Relaxed crystal structures

Na2NiO2 (Immm), relaxed in r2SCAN+U:
{"group": "Immm", "cell": {"a": 4.517, "b": 2.833, "c": 9.507}, "sites": [["Na", "4j", 0.5, 0, 0.321], ["Ni", "2b", 0, 0.5, 0.5], ["O", "4i", 0, 0, 0.3689]]}

K2NiO2 (Immm), relaxed in r2SCAN+U:
{"group": "Immm", "cell": {"a": 8.425, "b": 5.947, "c": 2.911}, "sites": [["K", "4f", 0.1761, 0.5, 0], ["Ni", "2a", 0, 0, 0], ["O", "4h", 0, 0.2081, 0.5]]}
